Relaxed structures from a DFT study of Au on Ir's site at the 1/2⟨110⟩ edge dislocation in Ir (Fm-3m)

They can include metastable forms and reference structures, such as a clean host or a free molecule. Learned potentials proposed many of the starting structures, and made any amorphous part.

The defect in the dipole's cell (AuIr743), relaxed in PBEsol with the first 506 atoms held:
744
Lattice="42.242 0 0 0.0701 26.5451 2.3458 0 0 9.383" pbc="T T T"
Ir 2.668 1.22 0.73
Ir 16.853 1.278 0.72
Ir 5.489 1.352 0.706
Ir 8.315 1.439 0.677
Ir 11.181 1.449 0.669
Ir 14.026 1.4 0.69
Ir 28.224 7.383 0.734
Ir 30.926 7.353 0.733
Ir 33.63 7.372 0.733
Ir 36.332 7.435 0.734
Ir 25.526 7.457 0.736
Ir 39.026 7.532 0.736
Ir 22.84 7.565 0.741
Ir 41.702 7.654 0.747
Ir 36.507 0.834 0.788
Ir 39.303 0.955 0.769
Ir 42.103 1.085 0.75
Ir 20.177 7.7 0.76
Ir 2.107 7.796 0.775
Ir 17.555 7.863 0.803
Ir 4.707 7.96 0.83
Ir 7.276 8.044 0.896
Ir 9.841 8.022 0.949
Ir 12.414 8.031 0.931
Ir 14.977 8.009 0.867
Ir 6.8 3.602 1.431
Ir 9.733 3.622 1.377
Ir 12.665 3.618 1.392
Ir 37.836 3.08 1.538
Ir 21.181 3.238 1.515
Ir 40.616 3.198 1.523
Ir 1.162 3.329 1.503
Ir 18.383 3.382 1.49
Ir 3.962 3.468 1.474
Ir 15.565 3.534 1.456
Ir 26.924 9.634 1.507
Ir 29.598 9.582 1.502
Ir 32.273 9.576 1.502
Ir 34.949 9.616 1.505
Ir 24.257 9.728 1.515
Ir 37.622 9.698 1.511
Ir 40.283 9.813 1.522
Ir 0.686 9.95 1.541
Ir 21.604 9.854 1.529
Ir 40.096 16.521 1.542
Ir 35.063 2.984 1.55
Ir 18.97 10.005 1.554
Ir 3.313 10.1 1.57
Ir 5.931 10.223 1.606
Ir 13.737 10.248 1.623
Ir 16.351 10.158 1.589
Ir 8.541 10.271 1.633
Ir 11.137 10.272 1.638
Ir 0.492 16.664 1.564
Ir 3.149 16.787 1.577
Ir 16.514 16.827 1.579
Ir 5.818 16.881 1.584
Ir 8.494 16.936 1.588
Ir 11.169 16.945 1.59
Ir 13.844 16.908 1.586
Ir 8.284 5.759 2.011
Ir 11.192 5.761 1.983
Ir 14.15 5.728 2.069
Ir 17.116 5.632 2.23
Ir 5.264 5.703 2.182
Ir 30.916 5.138 2.314
Ir 25.435 5.249 2.306
Ir 28.178 5.171 2.312
Ir 33.652 5.159 2.313
Ir 36.393 5.227 2.308
Ir 39.138 5.327 2.3
Ir 22.684 5.359 2.296
Ir 41.892 5.447 2.288
Ir 19.923 5.49 2.277
Ir 2.424 5.579 2.26
Ir 36.253 11.873 2.282
Ir 38.904 11.98 2.296
Ir 41.544 12.115 2.315
Ir 20.355 12.164 2.323
Ir 1.937 12.261 2.339
Ir 38.68 18.671 2.3
Ir 41.312 18.822 2.337
Ir 40.864 25.39 2.347
Ir 1.424 25.523 2.329
Ir 4.221 25.648 2.309
Ir 7.017 25.749 2.291
Ir 15.44 25.696 2.301
Ir 9.823 25.798 2.282
Ir 12.638 25.779 2.285
Ir 17.726 12.317 2.352
Ir 4.569 12.395 2.368
Ir 15.094 12.433 2.383
Ir 7.204 12.476 2.398
Ir 9.835 12.503 2.415
Ir 12.462 12.49 2.409
Ir 1.739 18.95 2.353
Ir 4.428 19.056 2.357
Ir 7.128 19.131 2.358
Ir 15.235 19.091 2.356
Ir 9.832 19.166 2.358
Ir 12.534 19.152 2.358
Ir 38.052 25.254 2.368
Ir 6.901 1.404 3.036
Ir 12.611 1.437 3.022
Ir 9.741 1.451 3.015
Ir 37.904 0.892 3.124
Ir 40.702 1.019 3.105
Ir 1.263 1.153 3.086
Ir 18.266 1.205 3.077
Ir 4.078 1.289 3.065
Ir 15.44 1.345 3.052
Ir 26.874 7.415 3.08
Ir 29.575 7.362 3.079
Ir 32.278 7.357 3.079
Ir 34.981 7.399 3.079
Ir 24.181 7.507 3.083
Ir 37.68 7.48 3.08
Ir 21.505 7.63 3.094
Ir 40.367 7.59 3.086
Ir 0.788 7.722 3.104
Ir 18.86 7.777 3.123
Ir 3.413 7.877 3.145
Ir 37.529 14.145 3.074
Ir 40.161 14.284 3.102
Ir 0.554 14.429 3.126
Ir 19.109 14.479 3.132
Ir 3.196 14.561 3.144
Ir 16.465 14.604 3.149
Ir 0.226 21.094 3.146
Ir 2.979 21.211 3.135
Ir 5.723 21.307 3.128
Ir 13.938 21.339 3.125
Ir 16.682 21.254 3.132
Ir 8.463 21.368 3.123
Ir 11.2 21.38 3.123
Ir 16.264 7.949 3.179
Ir 5.994 8.019 3.209
Ir 13.695 8.034 3.247
Ir 5.849 14.661 3.157
Ir 8.505 14.715 3.168
Ir 11.159 14.723 3.171
Ir 13.813 14.687 3.163
Ir 39.701 20.963 3.17
Ir 8.557 8.041 3.273
Ir 11.129 8.018 3.297
Ir 8.262 3.624 3.741
Ir 11.193 3.619 3.722
Ir 19.783 3.308 3.849
Ir 2.56 3.398 3.836
Ir 5.374 3.54 3.803
Ir 16.979 3.456 3.82
Ir 14.134 3.597 3.773
Ir 28.261 9.602 3.85
Ir 30.936 9.573 3.847
Ir 33.611 9.59 3.849
Ir 36.449 3.028 3.89
Ir 39.225 3.137 3.877
Ir 42.009 3.262 3.859
Ir 25.59 9.676 3.856
Ir 36.286 9.652 3.853
Ir 22.928 9.787 3.867
Ir 38.954 9.752 3.861
Ir 20.285 9.927 3.886
Ir 41.608 9.879 3.876
Ir 2.001 10.024 3.9
Ir 17.659 10.085 3.916
Ir 4.623 10.17 3.934
Ir 38.783 16.446 3.872
Ir 41.413 16.594 3.9
Ir 1.818 16.728 3.917
Ir 4.482 16.838 3.927
Ir 17.845 16.773 3.92
Ir 7.156 16.914 3.933
Ir 9.832 16.946 3.935
Ir 12.507 16.933 3.934
Ir 15.18 16.873 3.929
Ir 40.962 23.214 3.93
Ir 1.507 23.342 3.911
Ir 4.286 23.459 3.897
Ir 7.058 23.548 3.886
Ir 15.374 23.501 3.892
Ir 9.83 23.593 3.882
Ir 12.601 23.575 3.884
Ir 15.043 10.213 3.953
Ir 7.238 10.257 3.968
Ir 9.84 10.274 3.984
Ir 12.435 10.265 3.979
Ir 9.744 5.763 4.33
Ir 6.777 5.737 4.43
Ir 12.648 5.752 4.35
Ir 15.676 5.691 4.517
Ir 24.061 5.301 4.647
Ir 37.765 5.274 4.65
Ir 21.305 5.423 4.634
Ir 40.514 5.385 4.641
Ir 1.031 5.513 4.623
Ir 3.833 5.646 4.58
Ir 18.526 5.561 4.604
Ir 34.925 11.836 4.621
Ir 37.58 11.921 4.634
Ir 5.619 25.703 4.646
Ir 14.04 25.745 4.637
Ir 8.418 25.781 4.63
Ir 11.232 25.798 4.628
Ir 29.547 5.148 4.66
Ir 32.284 5.142 4.66
Ir 26.807 5.205 4.655
Ir 35.022 5.188 4.657
Ir 40.225 12.045 4.651
Ir 0.62 12.187 4.672
Ir 19.04 12.241 4.683
Ir 3.253 12.332 4.699
Ir 5.886 12.443 4.729
Ir 16.41 12.382 4.713
Ir 13.778 12.468 4.744
Ir 39.99 18.75 4.668
Ir 0.401 18.888 4.692
Ir 3.081 19.006 4.701
Ir 16.582 19.046 4.701
Ir 5.777 19.098 4.703
Ir 13.885 19.127 4.703
Ir 8.48 19.154 4.704
Ir 11.183 19.165 4.704
Ir 39.46 25.323 4.703
Ir 42.266 25.457 4.684
Ir 2.823 25.587 4.665
Ir 16.84 25.638 4.656
Ir 8.52 12.495 4.755
Ir 11.148 12.501 4.761
Ir 42.103 1.085 5.442
Ir 2.668 1.22 5.422
Ir 16.853 1.279 5.411
Ir 5.489 1.353 5.398
Ir 8.315 1.439 5.369
Ir 11.181 1.449 5.36
Ir 14.027 1.4 5.381
Ir 28.224 7.383 5.425
Ir 30.926 7.353 5.424
Ir 33.63 7.372 5.425
Ir 36.332 7.435 5.425
Ir 25.526 7.457 5.427
Ir 39.026 7.532 5.428
Ir 22.84 7.565 5.433
Ir 41.702 7.653 5.439
Ir 38.845 14.211 5.434
Ir 36.507 0.834 5.479
Ir 39.303 0.955 5.46
Ir 20.177 7.7 5.451
Ir 2.107 7.796 5.467
Ir 17.555 7.863 5.494
Ir 4.706 7.96 5.521
Ir 41.478 14.357 5.46
Ir 1.874 14.498 5.481
Ir 17.789 14.546 5.487
Ir 4.521 14.617 5.497
Ir 7.177 14.694 5.509
Ir 9.832 14.725 5.517
Ir 12.485 14.711 5.514
Ir 15.139 14.652 5.502
Ir 41.089 21.03 5.501
Ir 1.604 21.155 5.486
Ir 4.352 21.263 5.477
Ir 7.094 21.343 5.471
Ir 15.309 21.3 5.474
Ir 9.832 21.38 5.468
Ir 12.568 21.366 5.469
Ir 7.276 8.044 5.588
Ir 9.841 8.022 5.641
Ir 12.414 8.031 5.622
Ir 14.977 8.009 5.559
Ir 15.564 3.534 6.148
Ir 6.8 3.602 6.122
Ir 9.733 3.622 6.068
Ir 12.665 3.618 6.084
Ir 35.063 2.984 6.241
Ir 37.836 3.08 6.229
Ir 21.181 3.238 6.207
Ir 40.616 3.198 6.214
Ir 1.162 3.329 6.194
Ir 18.384 3.381 6.181
Ir 3.962 3.468 6.166
Ir 26.924 9.634 6.198
Ir 29.598 9.582 6.194
Ir 32.273 9.576 6.193
Ir 34.949 9.616 6.197
Ir 24.257 9.728 6.206
Ir 37.622 9.698 6.203
Ir 40.283 9.813 6.213
Ir 0.686 9.95 6.232
Ir 21.604 9.854 6.221
Ir 18.97 10.005 6.245
Ir 40.096 16.521 6.234
Ir 2.897 23.403 6.249
Ir 16.763 23.449 6.244
Ir 5.673 23.508 6.236
Ir 13.988 23.544 6.232
Ir 8.444 23.577 6.229
Ir 11.215 23.592 6.228
Ir 3.313 10.1 6.262
Ir 5.931 10.223 6.298
Ir 13.737 10.248 6.314
Ir 16.351 10.158 6.28
Ir 8.541 10.271 6.324
Ir 11.137 10.272 6.33
Ir 0.492 16.664 6.256
Ir 3.149 16.787 6.269
Ir 16.514 16.827 6.271
Ir 5.818 16.881 6.276
Ir 8.494 16.936 6.28
Ir 11.169 16.945 6.281
Ir 13.844 16.908 6.277
Ir 39.565 23.145 6.288
Ir 0.115 23.28 6.266
Ir 8.284 5.759 6.702
Ir 11.192 5.761 6.675
Ir 14.15 5.728 6.76
Ir 17.116 5.632 6.922
Ir 5.264 5.703 6.873
Ir 30.916 5.138 7.006
Ir 25.435 5.249 6.998
Ir 28.178 5.17 7.004
Ir 33.652 5.159 7.005
Ir 36.393 5.227 7
Ir 39.138 5.327 6.992
Ir 22.684 5.359 6.987
Ir 41.892 5.447 6.98
Ir 19.923 5.49 6.968
Ir 2.424 5.579 6.952
Ir 36.253 11.873 6.973
Ir 38.904 11.98 6.988
Ir 41.544 12.115 7.006
Ir 20.355 12.164 7.015
Ir 1.936 12.261 7.031
Ir 17.726 12.317 7.043
Ir 38.68 18.671 6.992
Ir 41.312 18.822 7.029
Ir 1.739 18.95 7.044
Ir 4.428 19.056 7.048
Ir 7.128 19.131 7.049
Ir 15.235 19.091 7.048
Ir 9.832 19.166 7.05
Ir 12.534 19.152 7.049
Ir 40.864 25.39 7.039
Ir 1.424 25.523 7.02
Ir 4.221 25.648 7.001
Ir 7.017 25.749 6.983
Ir 15.441 25.696 6.992
Ir 9.823 25.798 6.973
Ir 12.638 25.779 6.977
Ir 4.569 12.395 7.059
Ir 15.094 12.433 7.075
Ir 7.204 12.476 7.089
Ir 9.835 12.503 7.106
Ir 12.462 12.49 7.101
Ir 38.052 25.254 7.06
Ir 15.44 1.345 7.743
Ir 6.901 1.405 7.728
Ir 12.611 1.437 7.714
Ir 9.741 1.451 7.706
Ir 37.904 0.892 7.816
Ir 40.702 1.019 7.797
Ir 1.264 1.153 7.778
Ir 18.266 1.205 7.769
Ir 4.078 1.289 7.756
Ir 26.874 7.415 7.772
Ir 29.575 7.362 7.77
Ir 32.278 7.357 7.77
Ir 34.981 7.399 7.771
Ir 24.181 7.507 7.775
Ir 37.68 7.48 7.772
Ir 21.505 7.63 7.786
Ir 40.367 7.59 7.777
Ir 0.788 7.722 7.796
Ir 18.86 7.777 7.815
Ir 3.413 7.877 7.837
Ir 37.529 14.145 7.766
Ir 40.161 14.284 7.794
Ir 0.554 14.429 7.817
Ir 19.109 14.479 7.824
Ir 3.196 14.561 7.835
Ir 16.465 14.604 7.841
Ir 5.849 14.661 7.849
Ir 0.226 21.094 7.838
Ir 2.979 21.211 7.827
Ir 5.723 21.307 7.819
Ir 13.938 21.339 7.817
Ir 16.682 21.254 7.824
Ir 8.463 21.368 7.815
Ir 11.2 21.38 7.814
Ir 16.264 7.949 7.87
Ir 5.994 8.019 7.9
Ir 13.695 8.034 7.938
Ir 8.505 14.715 7.86
Ir 11.159 14.723 7.863
Ir 13.813 14.687 7.855
Ir 39.701 20.963 7.862
Ir 8.558 8.041 7.964
Ir 11.129 8.018 7.988
Ir 8.262 3.625 8.433
Ir 11.194 3.619 8.413
Ir 19.783 3.308 8.541
Ir 2.56 3.398 8.527
Ir 5.374 3.54 8.494
Ir 16.979 3.456 8.511
Ir 14.134 3.597 8.465
Ir 28.261 9.602 8.542
Ir 30.935 9.573 8.539
Ir 33.611 9.59 8.54
Ir 25.59 9.676 8.547
Ir 36.286 9.652 8.545
Ir 36.449 3.028 8.582
Ir 39.225 3.137 8.568
Ir 42.009 3.262 8.551
Ir 22.928 9.787 8.558
Ir 38.954 9.752 8.553
Ir 20.285 9.927 8.577
Ir 41.608 9.879 8.567
Ir 2.001 10.024 8.591
Ir 17.659 10.085 8.608
Ir 4.623 10.17 8.625
Ir 15.043 10.213 8.644
Ir 38.783 16.446 8.564
Ir 41.413 16.594 8.592
Ir 1.818 16.728 8.609
Ir 4.482 16.838 8.619
Ir 17.845 16.773 8.612
Ir 7.156 16.914 8.624
Ir 9.832 16.946 8.627
Ir 12.507 16.933 8.625
Ir 15.18 16.873 8.62
Ir 40.962 23.214 8.622
Ir 1.507 23.342 8.603
Ir 4.286 23.459 8.588
Ir 7.058 23.548 8.577
Ir 15.374 23.501 8.583
Ir 9.83 23.593 8.574
Ir 12.601 23.575 8.575
Ir 7.238 10.257 8.659
Ir 9.84 10.274 8.675
Ir 12.435 10.265 8.671
Ir 9.744 5.764 9.022
Ir 12.648 5.752 9.041
Ir 6.776 5.737 9.122
Ir 15.676 5.691 9.209
Ir 26.807 5.205 9.347
Ir 35.022 5.188 9.348
Ir 24.061 5.301 9.339
Ir 37.765 5.274 9.342
Ir 21.305 5.423 9.326
Ir 40.515 5.385 9.332
Ir 1.031 5.513 9.315
Ir 3.833 5.646 9.271
Ir 18.526 5.561 9.295
Ir 34.925 11.836 9.313
Ir 37.58 11.921 9.326
Ir 40.225 12.045 9.342
Ir 16.84 25.638 9.348
Ir 5.619 25.703 9.337
Ir 14.04 25.745 9.329
Ir 8.418 25.781 9.322
Ir 11.232 25.798 9.319
Ir 29.547 5.148 9.351
Ir 32.284 5.142 9.352
Ir 0.62 12.187 9.363
Ir 19.04 12.241 9.374
Ir 3.253 12.332 9.39
Ir 5.886 12.443 9.421
Ir 16.41 12.382 9.404
Ir 8.52 12.495 9.446
Ir 13.777 12.468 9.436
Ir 39.99 18.75 9.36
Ir 0.401 18.888 9.384
Ir 3.081 19.006 9.393
Ir 16.582 19.046 9.392
Ir 5.777 19.098 9.395
Ir 13.885 19.127 9.395
Ir 8.48 19.154 9.395
Ir 11.183 19.165 9.395
Ir 39.46 25.323 9.395
Ir 42.266 25.457 9.375
Ir 2.823 25.587 9.356
Ir 11.148 12.501 9.452
Ir 38.845 14.211 10.126
Ir 41.478 14.357 10.152
Ir 1.874 14.498 10.172
Ir 17.789 14.546 10.179
Ir 4.521 14.617 10.188
Ir 7.177 14.694 10.201
Ir 9.832 14.725 10.209
Ir 12.485 14.711 10.206
Ir 15.139 14.652 10.194
Ir 41.089 21.03 10.192
Ir 1.604 21.155 10.178
Ir 4.352 21.263 10.168
Ir 7.094 21.343 10.162
Ir 15.309 21.3 10.166
Ir 9.832 21.38 10.16
Ir 12.568 21.366 10.161
Ir 2.897 23.403 10.941
Ir 16.763 23.449 10.936
Ir 5.673 23.508 10.928
Ir 13.988 23.544 10.924
Ir 8.444 23.577 10.92
Ir 11.215 23.592 10.92
Ir 39.565 23.145 10.979
Ir 0.115 23.28 10.957
Ir 19.671 1.136 0.741
Ir 28.089 0.741 0.793
Ir 30.892 0.709 0.801
Ir 33.714 0.756 0.803
Ir 25.288 0.858 0.774
Ir 22.482 0.996 0.757
Ir 26.751 2.995 1.542
Ir 23.971 3.108 1.531
Ir 29.659 16.236 1.46
Ir 32.253 16.238 1.46
Ir 27.049 16.282 1.483
Ir 34.858 16.269 1.479
Ir 24.438 16.416 1.521
Ir 37.473 16.373 1.51
Ir 29.519 2.93 1.551
Ir 32.288 2.928 1.552
Ir 21.813 16.569 1.55
Ir 19.173 16.71 1.569
Ir 28.411 18.438 2.186
Ir 30.961 18.499 2.15
Ir 33.53 18.461 2.188
Ir 36.094 18.517 2.246
Ir 28.288 11.82 2.274
Ir 30.943 11.792 2.267
Ir 33.597 11.808 2.272
Ir 25.634 11.898 2.287
Ir 22.989 12.018 2.302
Ir 25.845 18.558 2.267
Ir 23.241 18.724 2.316
Ir 20.597 18.867 2.342
Ir 21.04 25.441 2.336
Ir 18.237 25.576 2.32
Ir 17.926 18.993 2.353
Ir 29.518 25.036 2.402
Ir 26.692 25.14 2.373
Ir 32.42 25.084 2.418
Ir 35.241 25.142 2.394
Ir 23.85 25.296 2.352
Ir 29.636 14.016 3.03
Ir 32.263 14.013 3.028
Ir 34.895 14.05 3.047
Ir 29.488 0.716 3.144
Ir 32.3 0.721 3.149
Ir 26.691 0.792 3.13
Ir 35.113 0.793 3.143
Ir 23.887 0.924 3.111
Ir 21.078 1.067 3.096
Ir 27.004 14.072 3.054
Ir 24.371 14.181 3.084
Ir 21.742 14.331 3.111
Ir 19.423 21.141 3.138
Ir 36.869 20.839 3.236
Ir 24.882 20.853 3.165
Ir 22.149 21.009 3.15
Au 27.957 20.79 3.361
Ir 33.945 20.769 3.383
Ir 31.09 20.747 3.454
Ir 30.954 16.237 3.804
Ir 33.553 16.246 3.812
Ir 25.742 16.336 3.849
Ir 28.359 16.262 3.816
Ir 36.164 16.312 3.84
Ir 30.903 2.921 3.897
Ir 25.363 3.048 3.882
Ir 28.135 2.957 3.891
Ir 33.677 2.954 3.898
Ir 22.576 3.174 3.869
Ir 23.127 16.493 3.883
Ir 20.496 16.642 3.906
Ir 23.717 23.122 3.935
Ir 20.929 23.266 3.92
Ir 18.148 23.392 3.904
Ir 32.48 22.906 4.047
Ir 26.497 22.98 3.98
Ir 35.351 22.954 3.998
Ir 38.171 23.076 3.956
Ir 29.61 22.891 4.07
Ir 29.682 18.502 4.512
Ir 32.248 18.469 4.509
Ir 29.615 11.801 4.615
Ir 32.269 11.794 4.615
Ir 26.961 11.853 4.626
Ir 24.31 11.954 4.64
Ir 27.113 18.459 4.596
Ir 34.81 18.476 4.561
Ir 24.549 18.646 4.635
Ir 37.382 18.588 4.621
Ir 21.671 12.089 4.658
Ir 21.923 18.797 4.679
Ir 19.264 18.932 4.695
Ir 28.112 25.058 4.732
Ir 25.265 25.219 4.71
Ir 36.651 25.195 4.727
Ir 22.441 25.372 4.691
Ir 19.639 25.509 4.674
Ir 30.979 25.061 4.766
Ir 33.837 25.107 4.757
Ir 22.482 0.996 5.449
Ir 19.672 1.136 5.433
Ir 28.32 14.038 5.385
Ir 30.949 14.011 5.371
Ir 33.578 14.026 5.381
Ir 25.687 14.117 5.416
Ir 36.212 14.09 5.406
Ir 23.057 14.258 5.444
Ir 28.088 0.741 5.485
Ir 30.894 0.71 5.495
Ir 33.713 0.756 5.493
Ir 25.29 0.854 5.466
Ir 20.426 14.406 5.468
Ir 23.552 20.941 5.512
Ir 38.302 20.896 5.536
Ir 20.791 21.077 5.487
Ir 18.048 21.2 5.48
Ir 26.337 20.781 5.612
Ir 35.414 20.795 5.653
Ir 29.611 20.746 5.846
Ir 32.464 20.746 5.79
Ir 29.518 2.931 6.241
Ir 32.287 2.928 6.242
Ir 26.751 2.996 6.233
Ir 23.972 3.107 6.22
Ir 29.657 16.246 6.153
Ir 32.252 16.237 6.152
Ir 27.053 16.288 6.179
Ir 34.858 16.268 6.17
Ir 24.436 16.413 6.213
Ir 37.473 16.373 6.202
Ir 21.813 16.567 6.242
Ir 19.173 16.71 6.26
Ir 27.984 22.838 6.323
Ir 25.125 23.044 6.301
Ir 36.767 23.009 6.318
Ir 22.324 23.196 6.272
Ir 19.538 23.33 6.257
Ir 31.03 22.901 6.408
Ir 33.917 22.912 6.371
Ir 30.964 18.487 6.848
Ir 28.399 18.494 6.881
Ir 33.529 18.461 6.879
Ir 36.093 18.518 6.937
Ir 28.287 11.82 6.966
Ir 30.942 11.792 6.959
Ir 33.597 11.809 6.963
Ir 25.635 11.899 6.979
Ir 22.989 12.018 6.994
Ir 25.834 18.546 6.957
Ir 23.238 18.721 7.007
Ir 20.596 18.867 7.033
Ir 17.925 18.993 7.044
Ir 23.851 25.297 7.049
Ir 21.039 25.441 7.028
Ir 18.238 25.575 7.011
Ir 29.522 25.044 7.094
Ir 26.697 25.135 7.058
Ir 32.42 25.082 7.114
Ir 35.242 25.142 7.087
Ir 29.635 14.019 7.719
Ir 32.263 14.012 7.72
Ir 27.003 14.075 7.743
Ir 34.895 14.05 7.738
Ir 29.489 0.717 7.835
Ir 32.308 0.728 7.844
Ir 26.689 0.796 7.821
Ir 35.113 0.792 7.833
Ir 23.887 0.924 7.802
Ir 21.078 1.065 7.788
Ir 24.371 14.182 7.777
Ir 21.742 14.331 7.802
Ir 22.159 21.009 7.842
Ir 19.424 21.141 7.83
Ir 36.876 20.838 7.925
Ir 24.912 20.863 7.858
Ir 28.056 20.771 8.134
Ir 33.934 20.766 8.079
Ir 31.037 20.751 8.15
Ir 30.954 16.237 8.496
Ir 33.554 16.244 8.503
Ir 25.746 16.341 8.543
Ir 28.359 16.257 8.508
Ir 36.165 16.311 8.531
Ir 30.902 2.921 8.588
Ir 25.363 3.048 8.574
Ir 28.135 2.956 8.586
Ir 33.676 2.953 8.589
Ir 22.577 3.173 8.56
Ir 23.127 16.493 8.574
Ir 20.496 16.643 8.598
Ir 26.54 22.934 8.643
Ir 23.717 23.126 8.633
Ir 38.17 23.076 8.648
Ir 20.931 23.266 8.61
Ir 18.148 23.392 8.595
Ir 32.471 22.905 8.741
Ir 35.351 22.951 8.687
Ir 29.55 22.876 8.753
Ir 29.676 18.504 9.204
Ir 32.249 18.463 9.202
Ir 29.615 11.801 9.307
Ir 32.27 11.792 9.305
Ir 26.96 11.852 9.318
Ir 24.31 11.953 9.331
Ir 21.672 12.09 9.35
Ir 27.122 18.487 9.266
Ir 34.81 18.475 9.252
Ir 24.549 18.645 9.333
Ir 37.382 18.588 9.312
Ir 21.923 18.798 9.369
Ir 19.264 18.933 9.386
Ir 28.108 25.075 9.42
Ir 33.833 25.104 9.445
Ir 25.273 25.213 9.396
Ir 36.65 25.194 9.418
Ir 22.443 25.371 9.382
Ir 19.638 25.509 9.366
Ir 30.977 25.065 9.455
Ir 28.32 14.037 10.075
Ir 30.948 14.013 10.064
Ir 33.577 14.025 10.073
Ir 25.686 14.115 10.107
Ir 36.212 14.09 10.098
Ir 23.057 14.259 10.136
Ir 20.426 14.406 10.159
Ir 26.284 20.773 10.21
Ir 23.542 20.945 10.197
Ir 38.301 20.897 10.229
Ir 20.788 21.077 10.178
Ir 18.045 21.2 10.172
Ir 35.416 20.795 10.341
Ir 29.62 20.769 10.489
Ir 32.47 20.752 10.464
Ir 19.536 23.33 10.948
Ir 27.965 22.898 10.981
Ir 25.147 23.043 10.996
Ir 36.766 23.01 11.01
Ir 22.321 23.196 10.965
Ir 31.03 22.9 11.104
Ir 33.921 22.914 11.062
